Relaxed crystal structures

Ni3O(OH)4 (Pnma), relaxed in r2SCAN+U:
{"group": "Pnma", "cell": {"a": 9.767, "b": 3.061, "c": 14.757}, "sites": [["Ni", "4c", 0.1277, 0.75, 0.997], ["Ni", "4c", 0.2447, 0.25, 0.1583], ["Ni", "4c", 0.9712, 0.75, 0.1724], ["O", "4c", 0.051, 0.25, 0.0833], ["O", "4c", 0.1618, 0.75, 0.2303], ["O", "4c", 0.3041, 0.75, 0.0743], ["O", "4c", 0.1948, 0.25, 0.9148], ["O", "4c", 0.4132, 0.25, 0.2424], ["H", "4c", 0.2042, 0.75, 0.2893], ["H", "4c", 0.3926, 0.75, 0.0462], ["H", "4c", 0.2929, 0.25, 0.9115], ["H", "4c", 0.4938, 0.25, 0.2049]]}

Ni3O(OH)4 (Pnma), relaxed in r2SCANh:
{"group": "Pnma", "cell": {"a": 9.701, "b": 3.043, "c": 14.687}, "sites": [["Ni", "4c", 0.1271, 0.75, 0.9969], ["Ni", "4c", 0.2462, 0.25, 0.1571], ["Ni", "4c", 0.9726, 0.75, 0.1719], ["O", "4c", 0.0516, 0.25, 0.0828], ["O", "4c", 0.1631, 0.75, 0.229], ["O", "4c", 0.3052, 0.75, 0.0733], ["O", "4c", 0.1937, 0.25, 0.9146], ["O", "4c", 0.4141, 0.25, 0.2423], ["H", "4c", 0.2047, 0.75, 0.2882], ["H", "4c", 0.3934, 0.75, 0.0444], ["H", "4c", 0.2921, 0.25, 0.9108], ["H", "4c", 0.4951, 0.25, 0.2049]]}

Ni5GeO4(BO3)2 (Pmc21), relaxed in r2SCAN+U:
{"group": "Pmc2_1", "cell": {"a": 2.96, "b": 9.333, "c": 12.108}, "sites": [["Ni", "2a", 0, 0.2387, 0], ["Ni", "2a", 0, 0.2444, 0.2863], ["Ni", "2a", 0, 0.2414, 0.5656], ["Ni", "2b", 0.5, 0.0156, 0.3988], ["Ni", "2b", 0.5, 0.2343, 0.7875], ["Ge", "2b", 0.5, 0.4924, 0.1686], ["B", "2b", 0.5, 0.0268, 0.1446], ["B", "2b", 0.5, 0.4888, 0.422], ["O", "2a", 0, 0.1332, 0.859], ["O", "2a", 0, 0.152, 0.4275], ["O", "2a", 0, 0.3682, 0.1403], ["O", "2a", 0, 0.3789, 0.7019], ["O", "2b", 0.5, 0.0992, 0.0464], ["O", "2b", 0.5, 0.1046, 0.2408], ["O", "2b", 0.5, 0.1226, 0.6444], ["O", "2b", 0.5, 0.3668, 0.9236], ["O", "2b", 0.5, 0.4125, 0.3218], ["O", "2b", 0.5, 0.4145, 0.5227]]}

Ni5GeO4(BO3)2 (Pnma), relaxed in r2SCAN+U:
{"group": "Pnma", "cell": {"a": 9.192, "b": 5.969, "c": 12.144}, "sites": [["Ni", "4a", 0, 0, 0], ["Ni", "4c", 0.9921, 0.25, 0.5026], ["Ni", "8d", 0.0007, 1.0031, 0.2812], ["Ni", "4c", 0.76, 0.75, 0.1143], ["Ge", "4c", 0.7599, 0.25, 0.1143], ["B", "4c", 0.2272, 0.25, 0.1389], ["B", "4c", 0.2302, 0.75, 0.1393], ["O", "8d", 0.8883, 0.0185, 0.1431], ["O", "8d", 0.1208, 0.0235, 0.422], ["O", "4c", 0.1574, 0.25, 0.2408], ["O", "4c", 0.1496, 0.75, 0.2342], ["O", "4c", 0.1471, 0.25, 0.0438], ["O", "4c", 0.1563, 0.75, 0.0384], ["O", "4c", 0.8756, 0.25, 0.3614], ["O", "4c", 0.8798, 0.75, 0.3578]]}
